Relaxed structures from a DFT study of Ni substituting for Al at the asymmetric 52.2° grain boundary (3 -4 0)/(2 -11 10) (Σ75) in CsCl-type NiAl

They can include metastable forms and reference structures, such as a clean host or a free molecule. Learned potentials proposed many of the starting structures, and made any amorphous part.

A form of the boundary (Al145Ni161), relaxed in r2SCAN:
306
Lattice="8.5913 0 0.0007 -2.8638 14.3188 -0.0032 1.7504 -5.8239 29.4949" pbc="T T T"
Al 0 0 0
Al 2.856 14.314 0.002
Ni 1.434 12.313 0.229
Ni -1.417 12.315 0.255
Ni 4.286 12.314 0.271
Al 0.017 10.321 0.688
Al 2.852 10.315 0.674
Al 5.723 10.322 0.694
Ni 1.399 8.304 0.94
Al -0.026 6.282 1.05
Ni -1.444 8.328 0.991
Ni 4.316 8.323 0.97
Al 2.859 6.298 1.085
Al 5.722 6.296 1.08
Ni 1.442 4.285 1.301
Ni 4.296 4.295 1.344
Ni 7.131 4.279 1.274
Al 0.007 2.284 1.714
Al 2.879 2.301 1.746
Al 5.732 2.294 1.76
Ni 1.464 0.306 1.997
Ni 4.328 0.287 2.019
Ni 7.162 0.29 2.018
Al 0.023 12.599 2.24
Al 2.882 12.581 2.274
Al 5.769 12.596 2.251
Ni -1.427 10.609 2.73
Ni 4.274 10.579 2.748
Ni 1.437 10.6 2.756
Al 2.803 8.598 2.884
Ni 7.151 6.541 3.031
Ni 1.345 6.564 3.049
Al -0.034 8.615 2.977
Ni 4.278 6.598 3.106
Al 5.75 8.572 3.056
Al -0.046 4.525 3.23
Al 2.862 4.559 3.328
Al 5.687 4.604 3.34
Ni 7.171 2.54 3.783
Ni 1.434 2.567 3.79
Ni 4.361 2.611 3.842
Al 0.037 0.581 3.996
Al 2.954 0.624 4
Al 5.785 0.511 4.084
Ni -1.336 12.934 4.208
Ni 1.415 12.863 4.16
Ni 4.429 12.859 4.163
Al 5.701 10.834 4.733
Al -0.015 10.977 4.778
Ni 4.11 8.824 4.861
Al 2.823 10.926 4.91
Al 2.713 6.858 5
Ni 1.377 8.905 4.958
Ni 1.315 4.841 5.113
Ni 7.137 4.83 5.13
Al -0.178 6.878 5.126
Ni 5.788 7.006 5.117
Ni -1.351 9.048 5.104
Ni 4.234 4.914 5.326
Ni 1.499 0.803 5.931
Al 2.877 2.827 5.875
Al 0.028 2.923 5.918
Al 5.886 2.977 5.897
Ni 7.301 0.83 6.033
Ni 4.518 1.075 6.047
Ni 2.985 13.087 6.055
Al 5.845 13.065 6.128
Al 3.187 -0.961 6.214
Ni 3.93 7.041 6.924
Al 5.292 8.978 6.933
Ni 1.298 7.302 7.024
Ni -1.763 10.849 7.034
Al 2.414 5.139 7.107
Ni -0.196 5.311 7.09
Al 5.839 5.657 7.053
Ni 2.791 9.341 7.084
Al 0.305 9.582 7.137
Ni -1.258 7.721 7.207
Al 3.876 11.408 7.515
Ni 1.378 11.753 7.581
Ni 1.683 -1.337 7.955
Al 5.375 -0.11 7.987
Ni 7.634 -0.746 8.052
Ni 3.057 0.742 8.073
Al 0.653 1.07 8.141
Ni 6.891 1.85 8.253
Al 4.555 2.633 8.309
Ni 2.199 3.148 8.508
Al -0.104 3.678 8.719
Ni 3.921 5.161 8.831
Ni 6.229 4.304 8.87
Ni 5.353 7.189 9.006
Al 2.883 7.629 9.001
Ni 1.337 5.72 9.083
Al -0.97 6.341 9.098
Ni 0.478 8.291 9.235
Al 6.748 9.124 9.195
Ni 4.339 9.714 9.277
Ni -0.389 10.989 9.322
Al 1.956 10.298 9.371
Al 5.767 11.816 9.474
Ni 6.032 -1.864 9.727
Al 3.584 -1.184 9.681
Ni 1.245 -0.373 10.087
Al 7.458 0.195 10.15
Ni 5.051 0.822 10.163
Al 2.754 1.521 10.31
Ni 0.417 2.13 10.461
Al 6.593 2.727 10.561
Ni 4.244 3.482 10.617
Al 1.886 4.134 10.722
Al 5.618 5.512 10.847
Ni -0.548 4.738 10.884
Ni 3.237 6.162 10.994
Al 0.862 6.814 11.142
Ni 7.058 7.531 11.147
Al 4.698 8.177 11.179
Ni 2.326 8.785 11.24
Al -0.059 9.515 11.321
Ni 6.123 10.211 11.358
Al 3.751 10.821 11.499
Ni 1.366 11.513 11.531
Al 1.845 -2.164 11.669
Ni 8.05 -1.521 11.827
Al 5.636 -0.838 11.946
Ni 3.265 -0.176 12.033
Al 0.882 0.497 12.245
Ni 7.089 1.136 12.342
Al 4.702 1.832 12.39
Ni 2.332 2.51 12.515
Al -0.066 3.143 12.63
Ni 6.139 3.866 12.673
Al 3.746 4.538 12.783
Ni 1.328 5.167 12.897
Al 7.533 5.895 12.962
Ni 5.149 6.583 13.019
Al 2.756 7.227 13.136
Ni 0.341 7.943 13.221
Al 6.565 8.61 13.287
Ni 4.171 9.245 13.397
Al 1.811 9.902 13.451
Ni -0.559 10.584 13.535
Al 5.649 11.214 13.662
Ni 6.132 -2.463 13.766
Al 3.764 -1.792 13.852
Ni 1.406 -1.154 13.974
Al 7.59 -0.502 14.092
Ni 5.205 0.181 14.176
Al 2.823 0.858 14.282
Ni 0.433 1.508 14.403
Al 6.622 2.206 14.48
Ni 4.24 2.888 14.555
Al 1.845 3.551 14.677
Ni -0.555 4.244 14.747
Al 5.636 4.938 14.816
Ni 3.241 5.601 14.939
Al 0.859 6.283 15.014
Ni 7.047 6.981 15.091
Al 4.657 7.63 15.212
Ni 2.275 8.308 15.318
Al -0.109 8.991 15.401
Ni 6.074 9.643 15.52
Al 3.716 10.281 15.641
Ni 1.348 10.952 15.727
Al 1.832 -2.726 15.831
Ni 8.039 -2.095 15.958
Al 5.669 -1.414 16.043
Ni 3.309 -0.757 16.097
Al 0.916 -0.122 16.206
Ni 7.139 0.546 16.273
Al 4.725 1.261 16.357
Ni 2.332 1.905 16.475
Al -0.053 2.594 16.531
Ni 6.152 3.322 16.596
Al 3.734 3.951 16.71
Ni 1.341 4.623 16.82
Al 7.547 5.346 16.863
Ni 5.148 5.979 16.979
Al 2.778 6.657 17.104
Ni 0.391 7.353 17.151
Al 6.599 7.992 17.248
Ni 4.215 8.665 17.461
Al 1.844 9.327 17.547
Ni -0.569 10.009 17.667
Al 5.635 10.653 17.825
Ni 6.115 -3.024 17.962
Al 3.73 -2.333 17.995
Ni 1.358 -1.722 18.135
Al 7.54 -1.026 18.173
Ni 5.155 -0.296 18.254
Al 2.782 0.312 18.314
Ni 0.423 0.958 18.346
Al 6.618 1.675 18.351
Ni 4.243 2.326 18.499
Al 1.862 2.976 18.647
Ni 8.028 3.75 18.609
Al 5.594 4.355 18.772
Ni 3.236 5.006 18.876
Al 0.887 5.762 18.933
Ni 7.063 6.359 19.033
Al 4.727 6.968 19.184
Ni 2.429 7.667 19.331
Al 0.023 8.294 19.344
Ni 6.235 8.861 19.407
Al 3.896 9.672 19.812
Ni 1.448 10.352 19.767
Al 1.714 -3.327 20.02
Al 5.524 -1.81 20.122
Ni 7.869 -2.5 20.172
Ni 3.141 -1.225 20.216
Al 0.733 -0.635 20.298
Ni 7.002 0.198 20.259
Al 8.45 2.148 20.395
Ni 6.143 2.769 20.411
Al 4.597 0.859 20.493
Ni 2.127 1.3 20.488
Ni 1.251 4.185 20.624
Ni 3.559 3.327 20.663
Al 7.584 4.811 20.775
Ni 5.281 5.34 20.985
Al 2.926 5.856 21.184
Ni 0.589 6.638 21.241
Al 6.827 7.418 21.352
Ni 4.423 7.747 21.42
Ni -0.154 9.235 21.441
Al 2.106 8.598 21.506
Ni 5.797 9.826 21.538
Ni 6.102 -3.264 21.913
Al 3.605 -2.919 21.978
Ni 8.738 0.768 22.286
Al 7.175 -1.093 22.356
Ni 4.689 -0.852 22.41
Al 1.642 2.832 22.44
Ni 7.676 3.178 22.404
Al 5.066 3.35 22.386
Ni 9.243 -2.36 22.46
Ni 6.182 1.187 22.47
Al 2.189 -0.489 22.56
Ni 3.55 1.448 22.569
Al 4.294 9.45 23.28
Al 1.635 -4.576 23.365
Ni 4.495 -4.598 23.439
Ni 2.962 7.414 23.447
Ni 0.179 7.658 23.46
Al 1.595 5.512 23.597
Al 7.452 5.566 23.575
Al 4.603 5.662 23.618
Ni 5.982 7.686 23.563
Ni 3.246 3.575 24.167
Ni 8.831 -0.559 24.389
Ni 1.692 1.482 24.377
Al 7.658 1.611 24.368
Ni 6.165 3.648 24.38
Ni 0.344 3.659 24.364
Ni 6.103 -0.416 24.536
Al 4.768 1.631 24.493
Al 4.658 -2.437 24.583
Ni 3.37 -0.335 24.633
Al 7.495 -2.489 24.715
Al 1.779 -2.345 24.761
Ni 3.051 -4.37 25.331
Ni 6.066 -4.374 25.333
Ni 8.817 -4.446 25.285
Al 1.695 7.978 25.41
Al 4.526 7.865 25.494
Al 7.443 7.908 25.497
Ni 0.309 5.948 25.71
Ni 3.12 5.878 25.651
Ni 6.046 5.922 25.704
Al 1.794 3.885 26.154
Al 4.619 3.93 26.166
Al 7.526 3.964 26.263
Al 1.731 -0.083 26.437
Ni 3.202 1.891 26.388
Ni 6.135 1.925 26.444
Al 7.514 -0.126 26.516
Ni 0.329 1.948 26.463
Al 4.678 -0.109 26.609
Ni 3.206 -2.09 26.746
Ni 6.043 -2.112 26.738
Ni 8.907 -2.12 26.763
Al 1.711 -4.107 27.242
Al 4.598 -4.092 27.219
Al 7.457 -4.11 27.254
Ni 0.318 8.199 27.475
Ni 3.152 8.202 27.475
Ni 6.016 8.183 27.496
Al 1.748 6.195 27.734
Al 4.602 6.188 27.747
Al 7.473 6.205 27.78
Ni 3.184 4.193 28.15
Ni 0.35 4.21 28.22
Ni 6.039 4.204 28.193
Al 1.758 2.193 28.414
Al 4.622 2.19 28.409
Al 7.506 2.207 28.444
Ni 3.165 0.166 28.524
Ni 8.925 0.161 28.502
Ni 6.081 0.185 28.554
Al 1.758 -1.833 28.799
Al 4.629 -1.826 28.82
Al 7.464 -1.832 28.805
Ni 3.194 -3.825 29.222
Ni 8.897 -3.826 29.238
Ni 6.046 -3.824 29.264
Al 1.76 8.493 29.488

A form of the boundary (Al145Ni161), relaxed in r2SCAN:
306
Lattice="8.5913 0 0.0082 -2.8638 14.3188 0.0029 1.7733 -5.9389 29.5207" pbc="T T T"
Al 0 0 0
Al 2.876 0.007 0.002
Ni 1.425 12.307 0.224
Ni -1.421 12.33 0.262
Ni 4.292 12.312 0.274
Al 0.006 10.328 0.704
Al 2.854 10.316 0.679
Al 5.724 10.331 0.688
Ni 1.394 8.304 0.931
Ni 4.314 8.32 0.943
Ni -1.44 8.338 0.991
Al -0.032 6.283 1.066
Al 2.854 6.294 1.077
Al 5.739 6.298 1.086
Ni 1.434 4.287 1.312
Ni 4.3 4.294 1.332
Ni 7.14 4.266 1.273
Al 0.01 2.282 1.719
Al 2.871 2.296 1.747
Al 5.737 2.283 1.754
Ni 1.459 0.294 1.998
Ni 4.319 0.295 2.02
Ni 7.165 0.278 2.006
Al 0.031 12.598 2.248
Al 2.853 12.584 2.242
Al 5.774 12.575 2.271
Ni 4.264 10.613 2.741
Ni -1.414 10.626 2.768
Ni 1.431 10.592 2.797
Al 2.811 8.588 2.871
Al -0.017 8.609 2.971
Al 5.725 8.671 2.989
Ni 1.369 6.546 3.056
Ni 4.285 6.595 3.073
Ni 7.14 6.596 3.089
Al -0.046 4.534 3.268
Al 2.871 4.546 3.328
Al 5.707 4.564 3.311
Ni 1.433 2.545 3.806
Ni 7.19 2.527 3.777
Ni 4.338 2.578 3.84
Al 0.029 0.543 3.993
Al 2.936 0.585 4.013
Al 5.781 0.505 4.065
Ni 4.353 12.856 4.104
Ni 1.436 12.832 4.179
Ni -1.329 12.894 4.214
Ni 4.139 8.781 4.831
Ni 5.655 10.826 4.812
Ni 1.413 8.879 4.943
Al -0.051 10.943 4.863
Al 2.904 10.891 4.928
Al 2.751 6.836 5.028
Ni -1.39 8.943 5.025
Al -0.075 6.85 5.142
Al 5.715 6.93 5.078
Ni 1.37 4.799 5.153
Ni 7.101 4.851 5.167
Ni 4.276 4.855 5.317
Al 5.884 2.917 5.848
Ni 1.436 0.688 5.941
Al 2.855 2.731 5.914
Al 0.023 2.884 5.925
Ni 7.299 0.787 6.026
Ni 4.539 1.021 6.041
Al 5.771 12.858 6.069
Ni 2.997 13.048 6.052
Al 3.193 -0.98 6.228
Ni 4.068 7.045 6.94
Al 5.293 9.17 6.88
Ni 1.351 7.203 7.044
Ni -1.551 10.806 6.968
Al 2.534 5.097 7.127
Ni -0.158 5.238 7.102
Ni 2.804 9.288 7.079
Al 0.293 9.365 7.107
Al 5.785 5.421 7.184
Ni 7.171 7.576 7.159
Ni 1.282 11.57 7.431
Al 3.763 11.409 7.576
Ni 1.639 -1.367 7.914
Ni 7.657 -0.778 8.021
Al 5.388 -0.146 7.981
Ni 3.06 0.718 8.06
Al 0.665 1.046 8.155
Ni 6.899 1.799 8.274
Al 4.565 2.61 8.311
Ni 2.195 3.113 8.512
Al -0.108 3.628 8.747
Ni 3.926 5.094 8.928
Ni 6.233 4.221 9.029
Al 2.9 7.578 9.011
Ni 1.359 5.659 9.086
Al -0.961 6.277 9.103
Ni 5.361 7.111 9.074
Ni 0.484 8.222 9.249
Al 6.743 9.053 9.172
Ni 4.329 9.673 9.275
Ni -0.408 10.932 9.303
Al 1.937 10.261 9.353
Al 5.761 11.771 9.459
Al 3.579 -1.249 9.626
Ni 6.026 -1.878 9.746
Ni 1.271 -0.425 10.075
Al 7.485 0.127 10.153
Ni 5.065 0.748 10.16
Al 2.78 1.472 10.307
Ni 0.451 2.078 10.479
Al 6.634 2.625 10.621
Ni 4.29 3.397 10.671
Al 1.927 4.09 10.736
Ni -0.526 4.683 10.918
Al 5.631 5.479 10.922
Ni 3.25 6.144 11.034
Al 0.878 6.763 11.151
Ni 7.081 7.492 11.156
Al 4.711 8.144 11.202
Ni 2.337 8.756 11.235
Al -0.051 9.473 11.312
Ni 6.134 10.171 11.348
Al 3.762 10.784 11.502
Ni 1.372 11.47 11.511
Al 1.86 -2.216 11.658
Ni 8.078 -1.568 11.851
Al 5.665 -0.892 11.968
Ni 3.292 -0.242 12.012
Al 0.922 0.438 12.248
Ni 7.143 1.058 12.377
Al 4.74 1.753 12.413
Ni 2.374 2.455 12.517
Al -0.029 3.085 12.652
Ni 6.167 3.804 12.71
Al 3.768 4.493 12.807
Ni 1.345 5.122 12.907
Al 7.549 5.855 12.984
Ni 5.158 6.555 13.064
Al 2.766 7.196 13.154
Ni 0.35 7.91 13.217
Al 6.578 8.572 13.297
Ni 4.19 9.211 13.421
Al 1.829 9.864 13.447
Ni -0.538 10.542 13.532
Al 5.672 11.165 13.674
Ni 6.16 -2.516 13.795
Al 3.792 -1.842 13.85
Ni 1.436 -1.212 13.979
Al 7.627 -0.564 14.123
Ni 5.248 0.114 14.201
Al 2.864 0.795 14.279
Ni 0.479 1.446 14.412
Al 6.66 2.143 14.503
Ni 4.278 2.83 14.564
Al 1.875 3.499 14.682
Ni -0.531 4.196 14.761
Al 5.654 4.893 14.84
Ni 3.251 5.561 14.957
Al 0.869 6.249 15.019
Ni 7.05 6.946 15.11
Al 4.666 7.597 15.243
Ni 2.281 8.277 15.32
Al -0.098 8.955 15.399
Ni 6.093 9.604 15.542
Al 3.738 10.234 15.672
Ni 1.369 10.908 15.726
Al 1.857 -2.774 15.847
Ni 8.067 -2.15 15.989
Al 5.701 -1.473 16.074
Ni 3.339 -0.819 16.1
Al 0.951 -0.181 16.224
Ni 7.179 0.482 16.305
Al 4.763 1.195 16.368
Ni 2.371 1.837 16.458
Al -0.02 2.536 16.537
Ni 6.184 3.269 16.614
Al 3.761 3.898 16.714
Ni 1.362 4.587 16.812
Al 7.559 5.307 16.869
Ni 5.156 5.937 17.004
Al 2.789 6.639 17.108
Ni 0.386 7.334 17.145
Al 6.607 7.954 17.274
Ni 4.237 8.633 17.509
Al 1.864 9.284 17.553
Ni -0.549 9.959 17.67
Al 5.669 10.607 17.864
Ni 6.157 -3.078 18.01
Al 3.767 -2.392 18.019
Ni 1.396 -1.779 18.173
Al 7.58 -1.081 18.21
Ni 5.192 -0.365 18.286
Al 2.818 0.247 18.32
Ni 0.448 0.9 18.366
Al 6.651 1.629 18.371
Ni 4.279 2.248 18.488
Al 1.898 2.913 18.6
Ni 8.055 3.709 18.604
Al 5.603 4.302 18.786
Ni 3.239 4.994 18.85
Al 0.896 5.767 18.901
Ni 7.078 6.313 19.043
Al 4.749 6.919 19.214
Ni 2.464 7.643 19.361
Al 0.044 8.264 19.368
Ni 6.258 8.817 19.446
Ni 1.503 10.27 19.775
Al 3.95 9.641 19.895
Al 1.768 -3.379 20.063
Ni 7.937 -2.54 20.219
Al 5.592 -1.87 20.169
Ni 3.2 -1.281 20.246
Al 0.786 -0.661 20.35
Ni 7.045 0.17 20.273
Ni 2.168 1.281 20.447
Al 8.491 2.115 20.418
Ni 6.17 2.732 20.435
Al 4.629 0.813 20.51
Ni 1.296 4.171 20.493
Ni 3.603 3.298 20.594
Al 7.637 4.764 20.774
Ni 5.334 5.278 21.009
Al 2.964 5.782 21.21
Ni 0.63 6.593 21.248
Al 6.864 7.346 21.366
Ni 4.469 7.673 21.461
Al 2.141 8.538 21.541
Ni -0.128 9.17 21.5
Ni 5.89 9.758 21.608
Al 3.766 -3.017 21.945
Ni 6.247 -3.178 22.09
Al 1.744 2.971 22.337
Al 7.236 -0.974 22.415
Ni 4.725 -0.897 22.442
Ni 0.358 0.815 22.362
Ni 7.687 3.154 22.42
Al 4.995 3.294 22.394
Ni 6.178 1.188 22.477
Ni 9.08 -2.414 22.554
Al 2.236 -0.779 22.641
Ni 3.461 1.346 22.582
Al 4.336 9.372 23.294
Ni 4.532 -4.656 23.47
Al 1.758 -4.466 23.453
Ni 2.99 7.37 23.481
Ni 0.23 7.605 23.495
Al 7.506 5.508 23.596
Al 4.674 5.66 23.607
Ni 6.093 7.703 23.58
Al 1.645 5.475 23.673
Ni 3.253 3.536 24.205
Al 1.814 1.462 24.443
Al 7.604 1.542 24.379
Ni 0.428 3.54 24.355
Ni 6.159 3.592 24.369
Ni 8.919 -0.552 24.496
Al 4.778 1.556 24.494
Al 4.625 -2.499 24.594
Ni 6.116 -0.488 24.578
Al 7.58 -2.551 24.658
Ni 1.874 -2.435 24.71
Ni 3.39 -0.389 24.69
Ni 8.858 -4.502 25.308
Ni 6.093 -4.44 25.343
Ni 3.176 -4.464 25.417
Al 4.593 7.807 25.508
Al 7.5 7.849 25.528
Al 1.748 7.886 25.456
Ni 3.191 5.814 25.682
Ni 6.096 5.847 25.715
Ni 0.339 5.864 25.744
Al 1.822 3.828 26.211
Al 4.658 3.845 26.193
Al 7.575 3.858 26.253
Ni 0.389 1.796 26.432
Ni 3.244 1.797 26.448
Al 1.804 -0.28 26.532
Ni 6.16 1.846 26.466
Al 7.546 -0.217 26.55
Ni 6.098 -2.2 26.724
Al 4.719 -0.196 26.65
Ni 3.265 -2.222 26.78
Ni 8.943 -2.234 26.754
Al 1.755 -4.184 27.25
Al 4.676 -4.192 27.279
Al 7.498 -4.206 27.273
Ni 0.364 8.114 27.516
Ni 3.21 8.097 27.501
Ni 6.07 8.098 27.523
Al 1.792 6.109 27.767
Al 4.658 6.096 27.774
Al 7.519 6.11 27.802
Ni 0.39 4.125 28.248
Ni 3.229 4.097 28.19
Ni 6.096 4.104 28.209
Al 1.79 2.093 28.436
Al 4.675 2.098 28.445
Ni 8.969 0.054 28.53
Al 7.561 2.109 28.455
Ni 3.215 0.072 28.578
Ni 6.135 0.088 28.591
Al 1.805 -1.939 28.834
Al 4.675 -1.925 28.842
Al 7.523 -1.936 28.817
Ni 3.237 -3.92 29.248
Ni 6.104 -3.915 29.297
Ni 8.95 -3.938 29.259
Al 7.517 -5.934 29.516

A form of the boundary (Al145Ni161), relaxed in r2SCAN:
306
Lattice="8.5913 0 -0.0012 -2.8638 14.3188 0.008 1.8426 -5.9215 29.5197" pbc="T T T"
Al 0 0 0
Al 2.871 0.007 0.006
Ni -1.419 12.325 0.245
Ni 1.434 12.315 0.212
Ni 4.292 12.308 0.254
Al 0.022 10.326 0.665
Al 2.85 10.318 0.65
Al 5.726 10.324 0.667
Ni 1.407 8.305 0.923
Ni 4.294 8.319 0.933
Ni -1.422 8.322 0.958
Al -0.021 6.282 1.07
Al 2.852 6.291 1.086
Al 5.728 6.299 1.096
Ni 1.432 4.279 1.332
Ni 7.136 4.268 1.296
Ni 4.296 4.29 1.367
Al -0.005 2.285 1.75
Al 2.875 2.298 1.776
Al 5.734 2.287 1.769
Ni 1.452 0.306 2.004
Ni 4.325 0.292 2.021
Ni 7.166 0.275 2.008
Al 0.021 12.6 2.243
Al 2.866 12.582 2.249
Al 5.775 12.586 2.249
Ni -1.393 10.608 2.707
Ni 4.25 10.595 2.718
Ni 1.44 10.593 2.756
Al 2.815 8.593 2.881
Al 5.727 8.621 2.93
Al -0.017 8.611 2.959
Ni 1.373 6.564 3.067
Ni 4.267 6.594 3.083
Ni 7.149 6.598 3.078
Al -0.045 4.544 3.269
Al 2.85 4.55 3.343
Al 5.702 4.575 3.343
Ni 1.411 2.562 3.84
Ni 7.143 2.558 3.822
Ni 4.383 2.608 3.879
Al 0.018 0.57 4.009
Al 2.941 0.611 4.005
Al 5.795 0.518 4.07
Ni 4.393 12.848 4.132
Ni -1.342 12.892 4.24
Ni 1.423 12.861 4.159
Al 5.711 10.841 4.672
Ni 4.183 8.82 4.841
Al 0.013 10.936 4.807
Ni 1.403 8.87 4.942
Al 2.832 10.903 4.919
Al 2.749 6.851 5.043
Ni -1.426 8.962 5.028
Ni 7.134 4.9 5.144
Al -0.078 6.866 5.137
Al 5.712 6.929 5.076
Ni 1.34 4.8 5.18
Ni 4.228 4.87 5.305
Ni 1.476 0.77 5.934
Al 2.878 2.784 5.915
Ni 4.524 1.042 5.986
Al -0.113 2.902 5.963
Ni 2.969 13.06 6.045
Ni 7.258 0.795 6.056
Ni 5.897 3.008 6.051
Al 5.775 13.056 6.118
Al 3.193 -0.961 6.223
Ni -1.58 10.93 6.807
Ni 4.083 7.033 6.939
Ni 1.324 7.21 7.046
Al 5.295 9.149 6.964
Al 2.527 5.119 7.137
Ni -0.192 5.234 7.112
Al 5.753 5.324 7.137
Ni 7.138 7.534 7.137
Ni 2.792 9.297 7.072
Al 0.22 9.373 7.094
Ni 1.255 11.549 7.39
Al 3.751 11.428 7.573
Ni 1.668 -1.353 7.937
Al 5.424 -0.078 7.954
Ni 3.109 0.751 8.047
Ni 7.658 -0.782 8.087
Al 0.71 1.032 8.163
Al 4.646 2.657 8.179
Ni 7.001 1.813 8.345
Ni 2.264 3.121 8.528
Al -0.039 3.646 8.758
Ni 3.942 5.102 8.929
Ni 6.287 4.228 9.015
Al 2.909 7.595 9.002
Ni 1.37 5.673 9.091
Al -0.949 6.296 9.103
Ni 5.368 7.099 9.07
Ni 0.5 8.246 9.24
Al 6.754 9.033 9.206
Ni 4.333 9.686 9.284
Al 1.938 10.286 9.342
Ni -0.413 10.926 9.27
Al 5.77 11.766 9.463
Al 3.597 -1.239 9.608
Ni 6.026 -1.855 9.757
Ni 1.276 -0.433 10.096
Ni 5.084 0.763 10.149
Al 7.501 0.142 10.19
Al 2.795 1.466 10.298
Ni 0.459 2.081 10.471
Al 6.652 2.646 10.639
Ni 4.312 3.381 10.619
Al 1.954 4.1 10.736
Ni -0.499 4.701 10.917
Al 5.649 5.471 10.914
Ni 3.273 6.162 11.03
Al 0.9 6.783 11.146
Ni 7.097 7.487 11.168
Al 4.73 8.151 11.199
Ni 2.357 8.778 11.23
Al -0.035 9.487 11.306
Ni 6.145 10.18 11.356
Al 3.776 10.8 11.503
Ni 1.391 11.489 11.518
Al 1.877 -2.209 11.657
Ni 8.094 -1.557 11.87
Al 5.678 -0.874 11.976
Ni 3.306 -0.231 12.013
Al 0.937 0.451 12.256
Ni 7.155 1.073 12.4
Al 4.754 1.768 12.411
Ni 2.391 2.462 12.508
Al -0.009 3.096 12.653
Ni 6.189 3.815 12.72
Al 3.795 4.492 12.79
Ni 1.373 5.133 12.9
Al 7.571 5.861 12.985
Ni 5.179 6.557 13.061
Al 2.788 7.208 13.148
Ni 0.371 7.92 13.213
Al 6.596 8.583 13.297
Ni 4.208 9.221 13.419
Al 1.848 9.876 13.446
Ni -0.515 10.554 13.524
Al 5.692 11.175 13.682
Ni 6.179 -2.504 13.796
Al 3.81 -1.828 13.855
Ni 1.454 -1.199 13.98
Al 7.644 -0.554 14.133
Ni 5.264 0.13 14.208
Al 2.881 0.808 14.282
Ni 0.495 1.457 14.419
Al 6.675 2.158 14.513
Ni 4.294 2.847 14.576
Al 1.895 3.508 14.676
Ni -0.513 4.206 14.762
Al 5.671 4.905 14.847
Ni 3.272 5.566 14.947
Al 0.891 6.255 15.01
Ni 7.071 6.955 15.104
Al 4.685 7.604 15.242
Ni 2.302 8.282 15.315
Al -0.078 8.967 15.39
Ni 6.112 9.612 15.543
Al 3.756 10.241 15.668
Ni 1.387 10.917 15.727
Al 1.874 -2.762 15.841
Ni 8.081 -2.142 15.999
Al 5.718 -1.463 16.077
Ni 3.358 -0.808 16.104
Al 0.97 -0.17 16.226
Ni 7.195 0.492 16.31
Al 4.778 1.205 16.375
Ni 2.387 1.856 16.462
Al -0.005 2.552 16.538
Ni 6.193 3.28 16.623
Al 3.771 3.921 16.733
Ni 1.377 4.597 16.803
Al 7.575 5.317 16.87
Ni 5.175 5.951 17.015
Al 2.812 6.645 17.112
Ni 0.411 7.34 17.123
Al 6.629 7.961 17.267
Ni 4.26 8.644 17.51
Al 1.888 9.287 17.548
Ni -0.528 9.97 17.653
Al 5.689 10.622 17.866
Ni 6.174 -3.076 18.005
Al 3.79 -2.387 18.02
Ni 1.42 -1.767 18.167
Al 7.6 -1.074 18.217
Ni 5.209 -0.365 18.293
Al 2.836 0.262 18.324
Ni 0.469 0.926 18.355
Al 6.666 1.63 18.377
Ni 4.293 2.251 18.494
Al 1.917 2.942 18.609
Ni 8.065 3.712 18.606
Al 5.612 4.313 18.787
Ni 3.254 5.032 18.904
Al 0.914 5.767 18.884
Ni 7.107 6.332 19.052
Al 4.771 6.947 19.225
Al 0.065 8.271 19.333
Ni 2.482 7.65 19.374
Ni 6.29 8.846 19.427
Ni 1.54 10.268 19.766
Al 3.969 9.652 19.915
Al 1.796 -3.353 20.06
Al 5.628 -1.873 20.181
Ni 3.233 -1.273 20.239
Ni 7.979 -2.513 20.253
Al 0.812 -0.62 20.317
Ni 7.066 0.167 20.283
Al 8.515 2.117 20.42
Ni 6.196 2.74 20.433
Al 4.657 0.818 20.521
Ni 2.198 1.314 20.453
Ni 1.278 4.185 20.508
Ni 3.624 3.311 20.595
Al 7.605 4.767 20.765
Ni 5.302 5.292 20.995
Ni 0.565 6.6 21.178
Al 2.92 5.756 21.344
Al 6.856 7.381 21.36
Ni -0.092 9.195 21.436
Ni 4.457 7.662 21.477
Al 2.142 8.491 21.569
Ni 5.898 9.766 21.586
Al 3.815 -3.015 21.95
Ni 6.311 -3.136 22.133
Al 7.346 -0.96 22.429
Ni 0.428 0.879 22.386
Al 1.813 3.089 22.386
Ni 7.758 3.178 22.411
Al 5.039 3.294 22.386
Ni 4.774 -0.884 22.452
Ni 6.242 1.203 22.477
Al 2.271 -0.736 22.559
Ni 3.483 1.38 22.584
Ni 9.146 -2.517 22.716
Al 4.373 9.374 23.3
Al 1.791 -4.643 23.405
Ni 4.597 -4.647 23.478
Ni 1.669 5.405 23.472
Ni 3.042 7.371 23.537
Ni 0.308 7.618 23.467
Al 7.679 5.511 23.56
Al 4.688 5.629 23.608
Ni 6.09 7.643 23.589
Ni 3.338 3.543 24.218
Ni 6.226 3.612 24.343
Al 1.854 1.484 24.447
Al 7.644 1.547 24.387
Ni 0.432 3.513 24.379
Ni 8.992 -0.549 24.495
Al 4.817 1.562 24.48
Al 4.734 -2.49 24.604
Ni 6.163 -0.457 24.581
Al 7.553 -2.523 24.716
Ni 3.383 -0.407 24.682
Al 1.855 -2.428 24.851
Ni 8.908 -4.479 25.283
Ni 3.173 -4.435 25.391
Ni 6.143 -4.448 25.364
Al 4.625 7.801 25.518
Al 7.548 7.843 25.514
Al 1.771 7.895 25.454
Ni 3.182 5.805 25.644
Ni 0.423 5.855 25.701
Ni 6.155 5.851 25.683
Al 1.864 3.838 26.18
Al 4.716 3.863 26.18
Al 7.611 3.869 26.254
Ni 0.417 1.815 26.445
Ni 3.299 1.819 26.44
Ni 6.193 1.849 26.456
Al 1.839 -0.209 26.593
Al 4.751 -0.181 26.642
Al 7.583 -0.198 26.565
Ni 3.316 -2.182 26.805
Ni 6.126 -2.18 26.767
Ni 8.959 -2.195 26.816
Al 1.79 -4.173 27.274
Al 4.699 -4.169 27.274
Al 7.545 -4.187 27.28
Ni 0.4 8.138 27.515
Ni 3.24 8.121 27.502
Ni 6.114 8.107 27.519
Al 4.691 6.115 27.747
Al 1.831 6.126 27.754
Al 7.571 6.128 27.773
Ni 0.43 4.145 28.227
Ni 3.27 4.123 28.156
Ni 6.134 4.134 28.191
Al 1.838 2.114 28.427
Al 4.713 2.122 28.437
Al 7.587 2.131 28.453
Ni 3.272 0.093 28.59
Ni 6.159 0.108 28.6
Ni 8.987 0.091 28.565
Al 1.839 -1.911 28.856
Al 4.716 -1.905 28.873
Al 7.544 -1.913 28.858
Ni 3.274 -3.895 29.269
Ni 6.132 -3.902 29.311
Ni 8.984 -3.912 29.278
Al 7.559 -5.913 29.509
